Relaxed structures from a DFT study of an O vacancy near the interface of amorphous SiO2 on amorphous InGaZnO4

They can include metastable forms and reference structures, such as a clean host or a free molecule. Learned potentials proposed many of the starting structures, and made any amorphous part.

A periodic cell (Ga40In40O299Si70Zn40, charge +1, net moment 1 μB), relaxed in HSE06:
489
Lattice="11 11 0 -11 11 0 0 0 26.3236" pbc="T T T"
O -6.273 10.302 0
O 7.603 9.947 0.09
O -3.446 9.956 0.12
Si 9.301 10.046 0.084
Si -1.774 10.075 0.062
O 4.67 10.363 0.135
O -1.311 11.526 0.428
O 9.709 11.523 0.419
O -4.315 12.883 0.399
O 6.735 12.928 0.354
O -6.372 14.751 0.538
O 4.642 14.75 0.544
O 1.52 18.475 0.518
Zn -2.14 2.161 0.604
Zn 0.415 5.785 0.62
O 1.539 7.539 0.569
Ga 6.334 11.192 0.638
Zn -2.19 13.152 0.598
Zn 0.419 16.773 0.598
O 2.168 2.479 0.724
Ga -4.769 11.149 0.714
O 2.175 13.51 0.708
O -8.888 10.44 0.809
O 2.037 10.461 0.752
In -5.668 5.791 0.887
In 5.387 5.786 0.907
O -1.507 6.069 0.982
O -1.481 17.007 1.019
O 6.671 7.425 1.096
O -4.46 7.48 1.119
O -1.134 9.024 1.164
O -1.059 20.019 1.189
Ga 0.663 8.738 1.799
In -2.526 7.538 1.884
In -2.383 18.546 1.935
Ga 0.918 19.681 1.936
Zn 3.023 3.825 1.972
Zn 2.983 14.871 2.006
Zn 4.511 9.627 2.105
O -1.962 3.183 2.228
O 1.051 4.703 2.188
In -9.094 11.979 2.202
In 1.864 12.016 2.162
O -1.971 14.212 2.196
O 1.032 15.7 2.201
O 6.104 10.798 2.395
O -4.937 10.741 2.475
O 4.392 5.326 2.683
Zn -6.367 9.34 2.745
O 4.323 16.383 2.676
O -8.293 8.424 2.849
Ga -0.308 3.578 2.878
O 3.255 8.421 2.861
Ga -0.32 14.564 2.871
O 0.03 7.451 3.065
O 0.86 10.084 3.107
O -0.061 18.449 3.103
O 0.742 21.214 3.127
O 3.473 11.011 3.153
O 0.354 12.899 3.236
O -4.971 13.765 3.202
O 5.987 13.795 3.215
O 0.411 1.953 3.293
O -7.482 10.893 3.338
O -7.885 13.488 3.438
Zn -3.108 13.408 3.493
Zn 7.849 13.427 3.513
O 3.077 13.569 3.482
O -2.817 8.521 3.664
O 8.09 8.456 3.73
Zn 3.864 6.896 3.775
Ga -5.381 15.436 3.814
Ga 5.566 15.486 3.792
Zn 3.669 17.965 3.766
O -3.967 5.599 3.922
Zn 0.863 5.876 3.901
Zn 7.334 10.221 3.883
Zn -3.576 10.273 3.869
Zn 0.798 16.872 3.925
Ga 2.441 9.725 4.015
In -5.962 12.148 4.028
In 5.008 12.143 3.979
O -3.956 16.59 3.982
Ga -8.758 9.821 4.164
O -5.848 8.176 4.284
O -2.397 11.777 4.284
O 8.479 11.764 4.346
O -0.607 4.51 4.498
O -0.601 15.454 4.525
In -0.373 0.575 4.646
In -0.997 8.145 4.743
In -0.299 11.579 4.706
In -1.057 19.139 4.803
O 2.505 6.131 4.91
Zn -4.144 7.373 4.904
O 2.426 17.104 4.945
Zn 6.855 7.307 5.021
O 5.854 10.558 5.086
Ga -8.432 13.168 5.182
Ga 2.611 13.194 5.221
O -4.827 10.844 5.272
In -2.555 4.93 5.362
O -9.262 11.527 5.386
O 1.804 11.537 5.37
In -2.533 15.877 5.396
O -6.208 15.501 5.458
O 4.792 15.567 5.462
O 2.829 8.973 5.635
O -3.67 14.122 5.603
O 7.338 14.154 5.596
O -8.352 8.988 5.716
O -0.353 9.786 5.728
O -0.428 20.809 5.725
O -2.346 6.938 5.815
O -6.744 12.822 5.907
O 4.326 12.858 5.904
O -2.361 17.89 5.893
O 0.262 6.979 6.046
Zn -5.936 9.286 5.994
Zn 4.914 9.218 6.095
O 0.204 17.992 6.109
O 1.901 3.554 6.241
O -0.81 1.855 6.31
Zn -0.081 3.665 6.335
Ga 3.195 4.951 6.287
O -0.84 12.822 6.342
O 1.91 14.543 6.311
Ga 3.184 15.973 6.295
In -3.032 12.226 6.388
Zn -0.087 14.62 6.403
Ga 1.967 7.515 6.468
In 8.078 12.342 6.459
Ga 1.9 18.511 6.534
Ga 5.668 14.494 6.742
Ga -5.32 14.494 6.768
O 6.217 7.915 6.938
O -4.727 7.925 6.964
In 2.014 10.484 7.223
O -1.511 4.774 7.27
In -8.992 10.467 7.252
O -1.523 15.747 7.313
O 3.067 6.373 7.426
O -2.761 10.469 7.425
O 8.165 10.483 7.352
Ga -0.936 6.613 7.458
O 3.012 17.365 7.46
Ga -0.988 17.613 7.512
Zn -0.902 9.774 7.603
O -6.744 10.126 7.58
O -4.857 12.805 7.612
O 6.178 12.786 7.607
Zn -0.961 20.816 7.6
O -4.378 4.891 7.667
O 4.222 10.145 7.664
Ga -6.491 11.946 7.655
Ga 4.52 11.962 7.681
O -4.384 15.893 7.682
Ga -3.43 8.827 7.9
Ga 7.519 8.852 7.883
O -6.978 14.871 7.91
O 4.042 14.87 7.908
O 1.619 8.6 8.074
O 2.746 12.274 8.13
O -1.741 8.088 8.246
O -8.255 12.249 8.172
O 1.596 19.608 8.184
O -1.793 19.124 8.262
Zn -0.563 1.667 8.384
Zn -5.276 6.61 8.4
Zn 5.688 6.585 8.416
O -10.68 10.962 8.448
Zn -0.621 12.621 8.387
Ga 2.407 14.025 8.447
Ga 2.429 3.01 8.478
O 0.35 10.947 8.471
O -2.502 13.201 8.457
O 8.544 13.234 8.458
Ga -3.011 4.032 8.609
Ga -3.012 15.009 8.616
O 0.598 3.263 8.749
O 0.411 6.15 8.742
O 0.566 14.247 8.747
O 0.37 17.16 8.786
In 2.309 6.984 9.369
Ga -4.199 12.479 9.421
Ga 6.794 12.48 9.428
In 2.304 17.965 9.411
O -6.627 7.631 9.501
O 4.362 7.646 9.503
Ga -0.193 4.697 9.647
O -4.124 9.127 9.594
O 6.85 9.149 9.581
In -6.232 9.608 9.73
O -5.972 11.704 9.683
O 5.016 11.736 9.701
Ga -0.209 15.677 9.664
In 4.755 9.625 9.782
Zn 4.84 15.082 9.833
O -2.025 4.901 9.918
O -4.365 14.299 9.931
O 6.645 14.301 9.923
Zn -6.159 15.075 9.856
O -2.043 15.889 9.936
Zn 0.932 9.68 10.025
Zn 0.931 20.637 9.999
O 3.117 14.02 10.245
O -7.863 14.007 10.268
O -4.689 6.123 10.427
O -4.702 17.132 10.433
O 3.501 5.558 10.555
O 3.508 16.555 10.572
O -8.133 10.114 10.755
O 2.855 10.138 10.776
O 7.678 11.709 10.828
In -2.65 9.701 10.924
In 8.362 9.664 10.905
O 10.312 10.344 10.856
O -0.698 10.372 10.867
O -3.34 11.723 10.851
In -7.835 12.109 11.024
In 3.157 12.139 11.032
O 1.391 8.002 11.058
O 1.397 18.988 11.096
Ga -3.047 5.835 11.214
Ga -3.059 16.838 11.219
O 0.544 4.978 11.316
Ga -6.202 6.729 11.319
Ga 4.78 6.73 11.321
O 0.542 15.972 11.328
O -1.213 2.496 11.438
O -1.224 13.509 11.447
Zn 2.378 4.289 11.523
Zn 2.375 15.285 11.525
O -2.009 7.271 11.674
O -2.021 18.282 11.667
In 7.762 13.642 11.822
In -3.25 13.651 11.831
Ga -0.401 0.885 11.865
Ga -0.407 11.906 11.882
O 1.297 1.576 11.997
O 1.293 12.596 12.01
O -6.232 8.484 12.059
O 4.761 8.497 12.051
In 0.142 6.912 12.336
O 5.741 13.489 12.345
O -5.272 13.503 12.352
In 0.143 17.906 12.356
Zn -0.421 3.839 12.613
O -3.377 4.624 12.565
Zn -0.425 14.842 12.624
O -3.395 15.635 12.574
In -8.289 8.909 12.738
In 2.706 8.919 12.744
O -3.414 9.483 12.832
O 7.577 9.48 12.811
O 4.578 5.719 13.071
O -7.375 12.14 13.086
O 3.627 12.144 13.089
O 4.59 16.708 13.071
O 2.206 6.867 13.368
O -1.06 11.043 13.436
O 9.941 11.031 13.425
O 2.212 17.855 13.382
O 2.47 4.18 13.455
Zn -2.478 7.891 13.541
Ga -5.233 9.196 13.534
Ga 5.767 9.197 13.534
Si -5.862 12.545 13.549
Si 5.144 12.544 13.548
O 2.48 15.171 13.457
Zn -2.484 18.896 13.54
O -0.734 5.498 13.649
O -0.584 8.381 13.69
O -5.055 11.136 13.665
O 5.945 11.132 13.674
O -0.761 16.501 13.651
O -0.592 19.375 13.705
O -9.622 10.113 13.763
O 1.377 10.125 13.764
Zn -3.08 11.195 13.791
Zn 7.925 11.19 13.762
Si 3.13 5.631 13.894
In -5.023 15.235 13.899
In 5.991 15.232 13.89
Si 3.142 16.622 13.894
In 1.925 2.07 14.003
O -2.753 13.097 14.013
In 1.928 13.077 14.015
O 8.247 13.089 14.001
O -0.125 2.682 14.141
Si -0.155 9.867 14.157
O -0.123 13.69 14.152
Si -0.153 20.863 14.16
O -4.331 7.769 14.414
O 6.676 7.778 14.419
O -6.904 9.228 14.515
O 4.1 9.215 14.517
O -5.848 13.551 14.783
O 5.157 13.553 14.778
Si -1.515 2.541 14.971
Si -1.513 13.545 14.983
Si -1.224 5.448 15.188
Si -1.231 16.452 15.197
O -2.327 6.64 15.403
O -2.334 17.641 15.424
O -1.894 4.02 15.524
O -4.623 5.31 15.522
O 3.425 5.655 15.482
O -1.891 15.022 15.543
O -4.639 16.322 15.525
O 3.439 16.643 15.48
Si -3.974 6.734 15.626
Si -3.979 17.742 15.635
O -0.642 10.003 15.713
O -0.633 21.014 15.717
O -8.878 13.007 15.971
O 2.117 13.007 15.983
O 0.043 5.682 16.142
Si -6.929 9.701 16.081
Si 4.076 9.688 16.084
O 0.051 16.693 16.128
O -1.266 1.539 16.207
O -1.254 12.534 16.21
O -5.614 10.618 16.281
O 5.4 10.586 16.295
O -8.242 10.516 16.519
O 2.765 10.514 16.5
O -3.102 10.791 16.471
O 7.906 10.771 16.495
Si -1.491 11 16.656
Si 9.513 11.005 16.661
Si 3.599 5.131 17.011
Si 3.604 16.124 17.01
O -4.32 7.397 17.052
O 6.671 7.407 17.06
O -6.747 8.463 17.084
O 4.235 8.453 17.096
Si -8.52 12.002 17.144
Si 2.484 11.99 17.143
O -6.611 14.747 17.059
O 4.393 14.74 17.066
Si -4.488 11.206 17.252
Si 6.519 11.186 17.267
O -4.688 12.801 17.421
O 6.317 12.784 17.408
O 2.103 4.979 17.632
Si 0.584 5.521 17.64
O 2.104 15.975 17.624
Si 0.587 16.526 17.628
Si -5.717 7.501 17.866
Si 5.276 7.502 17.879
Si -6.044 13.543 17.944
Si 4.965 13.528 17.937
O 4.471 6.114 17.964
O -7.21 12.427 18.014
O 3.797 12.414 18.01
O 4.471 17.117 17.954
O -1.068 10.748 18.182
O 9.937 10.772 18.189
O -9.723 11.938 18.22
O 1.287 11.893 18.22
O 0.549 7.008 18.286
O 0.556 18.01 18.279
O -0.39 4.55 18.5
O -0.4 15.556 18.475
O -4.533 10.539 18.724
O 6.464 10.543 18.753
Si -0.069 11.699 19.037
Si -0.068 0.72 19.051
O -0.902 13.067 19.239
O -0.906 2.081 19.298
O -5.258 8.082 19.315
O 5.736 8.085 19.328
O -5.674 14.123 19.417
O 5.351 14.098 19.409
O 2.577 8.114 19.611
O 2.587 19.125 19.595
Si 1.129 7.399 19.725
Si -0.659 14.572 19.727
Si 1.148 18.392 19.716
Si -0.648 3.59 19.771
Si -5.135 9.606 19.886
Si 5.855 9.606 19.911
O -6.659 9.965 20.32
O 4.327 9.961 20.333
O 3.107 14.99 20.432
O 3.111 4.059 20.477
O 0.143 8.421 20.493
O -10.717 11.04 20.462
O 0.267 11.05 20.468
O 0.162 19.401 20.504
O 1.305 6.052 20.586
O 1.352 17.034 20.554
O 0.653 3.535 20.716
O -1.882 4.129 20.698
O 0.637 14.526 20.677
Si 4.689 14.845 20.655
Si -6.31 14.868 20.679
O -1.906 15.066 20.652
O 5.274 5.367 20.902
Si -7.677 8.838 20.854
Si 3.311 8.831 20.868
O 5.233 16.36 20.859
Si 1.756 4.611 21.122
Si 1.764 15.576 21.076
O -4.273 9.773 21.233
Si 0.593 9.739 21.33
O 6.697 9.766 21.275
Si 0.607 20.731 21.327
O -6.961 7.669 21.731
O 4.031 7.665 21.75
O -8.823 9.591 21.708
O 2.162 9.588 21.715
O -6.051 14.005 22.018
O 4.961 14.002 22.005
Si -6.01 6.409 22.058
Si 4.996 6.419 22.093
Si -2.194 14.934 22.235
Si -2.183 3.975 22.277
O -4.54 6.944 22.414
O 6.449 6.987 22.471
O -3.472 14.004 22.514
O 7.54 14.033 22.518
O 1.889 4.775 22.719
O -0.195 9.824 22.718
O 1.899 15.716 22.673
O -0.185 20.825 22.711
O -2.118 8.033 22.833
Si -4.272 10.354 22.758
Si 6.73 10.36 22.796
O -2.098 19.025 22.823
O -4.95 11.817 22.852
O 6.08 11.837 22.879
O -2.476 16.394 22.922
O -0.856 3.44 23.022
O -2.48 5.411 23.033
Si -4.905 13.413 22.976
Si 6.108 13.435 22.976
O -0.87 14.406 22.995
O -2.697 10.593 23.104
O 8.309 10.568 23.131
Si -3.17 6.884 23.215
Si -3.13 17.851 23.178
O 4.339 16.583 23.321
O 4.342 5.591 23.355
Si -1.589 9.468 23.397
Si 9.434 9.453 23.406
O -4.951 9.349 23.798
Si 2.899 5.075 23.923
O 6.027 9.406 23.879
Si 2.889 16.077 23.875
O -5.231 13.868 24.5
O 5.769 13.912 24.489
Si -0.446 3.464 24.59
Si -0.463 14.44 24.563
O 2.308 17.355 24.699
O 0.71 2.373 24.847
O 2.945 3.693 24.782
O 2.355 6.335 24.81
O -3.448 6.942 24.822
O 0.715 13.37 24.828
O 2.944 14.721 24.777
O -3.373 17.878 24.795
O -1.327 9.408 24.985
O -1.286 20.38 24.99
O -8.217 9.086 25.064
O 2.823 9.089 25.071
O -8.051 11.917 25.096
O 2.96 11.942 25.072
O -0.124 4.956 25.188
O -0.144 15.931 25.165
O -1.873 3.199 25.348
O -1.886 14.164 25.327
Si 2.228 2.365 25.427
Si 2.231 13.392 25.412
In -2.317 5.29 25.612
In 6.262 8.376 25.583
In -4.892 8.452 25.592
Si 2.746 7.598 25.746
In -2.306 16.247 25.663
Si 2.699 18.577 25.687
Si -7.877 10.477 25.872
Si 3.09 10.508 25.852
O -6.746 7.269 26.149
Si -5.071 14.2 26.069
Si 5.946 14.239 26.056
O 4.303 7.314 26.219
O -4.147 4.587 26.291
O -4.145 15.539 26.297

A periodic cell (Ga40In40O299Si70Zn40), relaxed in HSE06:
489
Lattice="11 11 0 -11 11 0 0 0 26.3236" pbc="T T T"
O -6.247 10.302 0.035
Si -1.702 10.043 0.086
Si 9.32 10.106 0.083
O -3.387 9.941 0.158
O 7.64 9.921 0.232
O -1.239 11.5 0.43
O 9.712 11.582 0.427
O -4.236 12.847 0.369
O 6.724 12.9 0.378
O 1.558 7.473 0.531
O -6.302 14.682 0.503
Zn 0.552 16.716 0.504
O 1.6 18.469 0.52
Zn -2.19 2.193 0.629
Zn 0.429 5.791 0.56
Zn -2.123 13.121 0.632
O 4.651 14.744 0.562
O 2.173 2.501 0.74
Ga -4.72 11.134 0.719
Ga 6.295 11.162 0.726
O 2.168 13.469 0.695
In 5.417 5.689 0.824
O -8.883 10.424 0.819
O 2.16 10.445 0.778
In -5.593 5.783 0.917
O -1.351 16.974 0.888
O -1.479 6.006 0.959
O -4.32 7.419 1.125
O -0.898 20.084 1.102
O 6.764 7.292 1.236
O -1.04 8.989 1.156
In -2.103 18.549 1.829
Ga 0.984 19.764 1.873
Zn 2.909 3.888 2.005
In -2.367 7.515 1.963
Ga 0.763 8.667 1.951
Zn 2.999 14.826 1.971
O 1.012 4.747 2.208
In -9.105 12.006 2.212
In 1.855 11.959 2.158
O -1.934 14.209 2.197
O 1.109 15.724 2.159
O -1.987 3.196 2.263
O -4.948 10.769 2.479
O 6.153 10.929 2.505
O 4.26 5.347 2.577
O 4.335 16.389 2.676
Zn -6.37 9.386 2.76
Ga -0.337 3.624 2.902
O -8.302 8.467 2.853
Ga -0.298 14.645 2.873
O 2.269 8.296 3.036
O -0.298 7.408 3.078
O -10.245 10.277 3.125
O 0.661 10.295 3.11
O -0.1 18.519 3.058
Zn 4.89 9.404 3.173
O 3.488 10.786 3.244
O -5.005 13.817 3.182
O 0.407 2.002 3.311
O -7.498 10.942 3.343
O 0.467 13.036 3.322
O 5.98 13.827 3.252
Zn 6.337 7.435 3.391
O 3.137 13.442 3.43
Zn 3.664 7.076 3.515
O 8.117 8.463 3.542
Zn 7.822 13.43 3.533
O -7.891 13.544 3.467
Zn -3.11 13.635 3.583
O -2.879 8.566 3.705
Ga -5.549 15.459 3.749
Zn 3.655 17.974 3.726
Ga 5.563 15.514 3.812
Zn 0.804 5.986 3.907
Zn 7.424 10.243 3.948
Zn -3.593 10.335 3.881
In 4.942 12.162 3.94
O -4.123 16.637 3.894
Zn 0.778 16.932 3.88
O -3.975 5.625 3.959
In -5.959 12.19 4.008
Ga 2.18 9.823 4.155
Ga -8.766 9.853 4.17
O -5.887 8.189 4.27
O -2.459 11.875 4.286
O 8.478 11.798 4.404
O -0.633 15.623 4.433
O -0.628 4.538 4.534
In -0.364 11.634 4.633
In -0.361 0.61 4.659
In -1.087 8.21 4.822
In -1.138 19.124 4.803
O 2.495 6.183 4.867
Zn -4.176 7.413 4.89
O 5.717 10.347 4.934
O 2.405 17.151 4.922
Ga -8.429 13.208 5.204
Ga 2.558 13.188 5.188
O -4.895 10.862 5.26
In -2.571 4.96 5.391
O 1.771 11.519 5.376
O -9.253 11.566 5.409
O -6.25 15.549 5.443
O 4.753 15.568 5.465
O -3.716 14.21 5.577
O 7.326 14.181 5.638
O -8.354 9.025 5.721
O 2.812 9.008 5.708
O -0.338 9.842 5.734
In -3.1 16.255 5.722
O -0.461 20.82 5.683
O -2.388 6.963 5.886
O 4.292 12.834 5.887
O -6.722 12.896 5.928
Zn -5.977 9.307 5.978
O 0.232 7.02 6.067
O -2.388 18.113 6.104
O 0.192 18.053 6.112
Ga 3.156 5.034 6.225
Zn 4.919 9.16 6.222
O 1.851 14.556 6.243
Zn -0.266 14.756 6.159
O -0.795 1.887 6.333
O 1.907 3.591 6.279
Zn -0.087 3.706 6.35
O -0.848 12.892 6.296
Ga 3.123 15.976 6.257
In -3.019 12.311 6.383
Ga 1.933 7.559 6.485
In 8.1 12.39 6.508
Ga 1.893 18.533 6.511
Ga -5.423 14.446 6.731
Ga 5.646 14.518 6.748
O -4.762 7.957 6.956
O 6.103 7.921 7.121
O -1.53 4.798 7.303
In -9.002 10.489 7.265
In 1.998 10.505 7.258
O 8.111 10.464 7.259
O -1.597 15.819 7.298
O 3.011 6.39 7.436
O -2.787 10.498 7.358
O 2.975 17.36 7.443
Ga -0.971 6.653 7.483
Ga -1.01 17.703 7.523
Zn -0.93 9.846 7.605
O -6.763 10.14 7.59
O -4.85 12.8 7.607
O 6.155 12.802 7.617
O -4.37 15.899 7.583
Zn -1.002 20.855 7.559
O -4.408 4.912 7.685
O 4.194 10.19 7.707
Ga -6.49 11.95 7.677
Ga 4.484 12.005 7.685
Ga 7.517 8.814 7.856
Ga -3.454 8.867 7.869
O -6.953 14.898 7.931
O 4.009 14.871 7.898
O 1.575 8.63 8.132
O 2.714 12.31 8.134
O -8.26 12.281 8.163
O 1.603 19.631 8.191
O -1.761 8.149 8.261
Zn -0.582 12.711 8.31
Zn -0.553 1.698 8.404
Zn -5.291 6.633 8.387
O -10.706 10.977 8.433
O -2.496 13.218 8.438
Ga 2.369 14.06 8.441
O -1.774 19.216 8.4
Ga 2.43 3.05 8.45
Zn 5.638 6.631 8.476
O 0.327 11.004 8.472
O 8.539 13.253 8.481
Ga -3.032 4.052 8.62
Ga -3.006 15.021 8.588
O 0.597 3.295 8.756
O 0.366 6.184 8.772
O 0.56 14.287 8.789
O 0.341 17.208 8.794
In 2.267 6.993 9.393
Ga -4.198 12.494 9.408
In 2.292 17.974 9.395
O -6.639 7.638 9.491
Ga 6.752 12.494 9.452
O 4.287 7.675 9.576
O -4.141 9.167 9.57
O 6.835 9.202 9.572
Ga -0.216 4.713 9.658
In -6.249 9.618 9.726
O -5.98 11.722 9.681
O 4.985 11.772 9.726
Ga -0.232 15.72 9.655
In 4.753 9.649 9.784
Zn 4.81 15.087 9.819
O -2.047 4.904 9.94
O -4.371 14.324 9.899
O 6.621 14.321 9.927
Zn -6.179 15.076 9.866
O -2.068 15.893 9.94
Zn 0.919 9.681 10.01
Zn 0.899 20.625 9.974
O 3.098 14.038 10.245
O -7.883 14.014 10.26
O -4.69 6.157 10.434
O -4.741 17.142 10.42
O 3.474 5.553 10.563
O 3.494 16.568 10.566
O -8.146 10.124 10.745
O 2.837 10.154 10.782
O -3.341 11.741 10.838
O 7.673 11.731 10.833
In -2.657 9.708 10.898
In 8.363 9.662 10.865
O -0.705 10.367 10.872
O 10.309 10.356 10.856
In -7.855 12.118 11.009
In 3.133 12.155 11.026
O 1.371 8.017 11.09
O 1.389 18.996 11.096
Ga -3.06 5.853 11.227
Ga -3.087 16.853 11.204
O 0.527 4.99 11.326
Ga -6.215 6.737 11.31
Ga 4.738 6.746 11.329
O 0.52 15.994 11.329
O -1.215 2.51 11.44
Zn 2.353 4.282 11.521
O -1.237 13.518 11.461
Zn 2.352 15.3 11.517
O -2.012 7.283 11.682
O -2.04 18.284 11.662
In -3.259 13.674 11.815
In 7.76 13.664 11.817
Ga -0.409 0.894 11.861
Ga -0.422 11.91 11.872
O 1.287 1.588 11.998
O -6.245 8.494 12.049
O 1.274 12.606 12.015
O 4.746 8.506 12.077
O -5.28 13.508 12.331
In 0.129 6.921 12.357
O 5.74 13.499 12.353
In 0.127 17.912 12.35
Zn -0.425 3.844 12.624
O -3.39 4.638 12.574
Zn -0.426 14.848 12.627
O -3.426 15.653 12.561
In -8.303 8.913 12.722
In 2.691 8.936 12.739
O -3.431 9.496 12.806
O 7.562 9.493 12.781
O 4.558 5.724 13.071
O -7.384 12.146 13.072
O 3.616 12.156 13.084
O 4.574 16.716 13.066
O 2.189 6.872 13.383
O 9.939 11.043 13.424
O -1.071 11.052 13.439
O 2.46 15.178 13.45
O 2.198 17.863 13.388
O 2.452 4.18 13.455
Zn -2.486 7.918 13.537
Ga -5.241 9.204 13.52
Ga 5.753 9.212 13.538
Si -5.871 12.554 13.53
Si 5.131 12.551 13.549
Zn -2.499 18.917 13.521
O -0.747 5.5 13.661
O -0.596 8.394 13.714
O -5.065 11.145 13.662
O 5.933 11.14 13.682
Zn 7.917 11.201 13.707
O -0.772 16.509 13.656
O -0.607 19.384 13.693
O -9.628 10.116 13.759
O 1.368 10.141 13.772
Zn -3.088 11.211 13.759
Si 3.11 5.632 13.894
In -5.039 15.248 13.89
In 5.971 15.237 13.884
Si 3.127 16.626 13.89
In 1.917 2.069 14.001
O -2.769 13.11 14.007
In 1.914 13.079 14.013
O 8.24 13.092 13.995
O -0.132 2.685 14.152
Si -0.162 9.883 14.167
O -0.136 13.703 14.165
Si -0.16 20.869 14.152
O -4.324 7.784 14.407
O 6.677 7.798 14.417
O -6.906 9.225 14.504
O 4.081 9.226 14.526
O -5.862 13.561 14.763
O 5.139 13.561 14.779
Si -1.527 2.537 14.974
Si -1.533 13.557 14.982
Si -1.238 5.444 15.199
Si -1.244 16.459 15.2
O -2.335 6.639 15.419
O -2.338 17.652 15.433
O -1.909 4.015 15.53
O -4.64 5.322 15.511
O 3.412 5.644 15.481
O -1.918 15.033 15.54
O -4.648 16.338 15.512
O 3.43 16.63 15.477
Si -3.981 6.741 15.619
Si -3.983 17.754 15.629
O -0.629 10.032 15.728
O -0.636 21.012 15.71
O -8.886 12.999 15.969
O 2.118 13.007 15.98
Si -6.932 9.688 16.072
Si 4.055 9.687 16.094
O 0.038 16.679 16.138
O -1.284 1.53 16.209
O 0.031 5.668 16.152
O -1.283 12.554 16.219
O -5.609 10.589 16.285
O 5.386 10.575 16.305
O -8.242 10.509 16.503
O 2.748 10.513 16.527
O -3.099 10.774 16.482
O 7.9 10.75 16.503
Si -1.494 11.017 16.666
Si 9.505 10.994 16.659
Si 3.593 5.115 17.005
O -4.336 7.402 17.044
O -6.611 14.734 17.046
Si 3.6 16.108 17.004
O 6.655 7.414 17.052
O -6.77 8.445 17.073
O 4.211 8.442 17.097
Si -8.522 11.99 17.136
O 4.403 14.732 17.068
Si 2.473 11.999 17.152
Si -4.487 11.185 17.255
Si 6.514 11.171 17.268
O -4.69 12.782 17.403
O 6.315 12.769 17.401
O 2.099 4.952 17.629
Si 0.58 5.498 17.646
O 2.101 15.944 17.616
Si 0.589 16.507 17.632
Si -5.734 7.491 17.858
Si 5.259 7.493 17.872
Si -6.042 13.528 17.928
Si 4.968 13.517 17.937
O 4.464 6.1 17.954
O -7.209 12.414 18.002
O 3.79 12.415 18.016
O 4.46 17.106 17.951
O 9.942 10.748 18.183
O -1.075 10.779 18.196
O -9.718 11.911 18.217
O 1.268 11.939 18.227
O 0.556 6.983 18.296
O 0.583 17.995 18.276
O -0.391 4.525 18.506
O -0.396 15.55 18.496
O -4.531 10.53 18.733
O 6.46 10.53 18.753
Si -0.06 0.687 19.049
Si -0.075 11.72 19.062
O -0.897 2.048 19.293
O -5.267 8.068 19.305
O 5.726 8.068 19.32
O -0.918 13.079 19.306
O -5.663 14.108 19.396
O 5.368 14.077 19.409
O 2.594 8.069 19.624
O 2.614 19.114 19.594
Si 1.138 7.37 19.735
Si 1.178 18.375 19.711
Si -0.645 3.555 19.771
Si -0.653 14.592 19.769
Si -5.121 9.583 19.892
Si 5.85 9.587 19.905
O -6.638 9.949 20.343
O 4.322 9.943 20.323
O 3.113 4.027 20.45
O 3.127 14.962 20.436
O 0.158 8.406 20.491
O -10.704 11.008 20.459
O 0.286 11.036 20.47
O 1.39 17.02 20.549
O 0.186 19.375 20.498
O 1.304 6.022 20.596
O 0.658 3.505 20.713
O -1.886 4.075 20.695
O 0.656 14.527 20.697
Si -6.305 14.849 20.658
Si 4.709 14.814 20.663
O -1.877 15.144 20.702
O 5.266 5.351 20.87
Si -7.653 8.813 20.863
Si 3.328 8.802 20.873
O 5.256 16.327 20.863
Si 1.766 4.577 21.115
Si 1.797 15.566 21.088
O -4.248 9.712 21.233
Si 0.612 9.722 21.332
O 6.689 9.73 21.266
Si 0.628 20.701 21.328
O -6.943 7.635 21.735
O -8.803 9.564 21.712
O 2.178 9.562 21.715
O 4.065 7.649 21.759
O -6.039 13.979 21.991
O 4.975 13.959 22.006
Si -5.98 6.381 22.061
Si 5.02 6.387 22.083
Si -2.179 3.926 22.277
Si -2.176 14.953 22.28
O -4.512 6.934 22.392
O 6.488 6.917 22.449
O -3.464 14.021 22.494
O 7.543 13.989 22.535
O 1.921 4.727 22.708
O -0.166 9.801 22.722
O 1.944 15.721 22.68
O -0.154 20.778 22.716
O -2.085 8.007 22.82
Si -4.234 10.322 22.75
Si 6.768 10.326 22.785
O -4.91 11.789 22.778
O 6.077 11.786 22.895
Si -4.885 13.381 22.938
O -2.092 19.007 22.865
O -0.852 3.386 23.018
O -2.464 5.377 23.001
O 8.359 10.594 23.011
Si 6.11 13.386 22.991
O -0.855 14.368 22.991
O -2.659 10.571 23.077
O -2.457 16.38 23.076
Si -3.139 6.855 23.189
O 4.377 5.539 23.332
O 4.388 16.549 23.327
Si -3.148 17.867 23.262
Si -1.562 9.442 23.398
Si 9.436 9.463 23.383
O -4.896 9.348 23.831
Si 2.93 5.046 23.909
O 6.198 9.314 23.881
Si 2.94 16.042 23.891
O -5.212 13.787 24.469
O 5.763 13.868 24.499
Si -0.391 14.374 24.548
Si -0.43 3.437 24.584
O 2.393 17.325 24.734
O 0.735 2.353 24.849
O 2.97 3.677 24.788
O 2.41 6.322 24.77
O -3.419 6.905 24.792
O 0.781 13.288 24.766
O 2.981 14.676 24.773
O -3.411 17.907 24.871
O -1.319 9.38 24.983
O -1.332 20.462 24.968
O -0.095 4.935 25.141
O -8.159 9.076 25.075
O 2.89 9.056 25.089
O -8.029 11.91 25.134
O 3.05 11.904 25.092
O -0.036 15.866 25.105
O -1.798 14.115 25.342
Si 2.248 2.36 25.442
O -1.855 3.186 25.352
Si 2.278 13.329 25.403
In -2.308 5.269 25.605
In -4.781 8.423 25.625
In -2.248 16.206 25.578
Si 2.779 7.565 25.747
In 6.214 8.434 25.715
Si 2.784 18.566 25.703
Si -7.841 10.464 25.896
Si 3.212 10.464 25.885
Si -5.007 14.141 26.026
Si 5.942 14.206 26.066
O -6.661 7.274 26.172
O 4.349 7.264 26.226
O -4.086 15.49 26.207
O -4.136 4.548 26.275
O 4.826 10.298 26.309
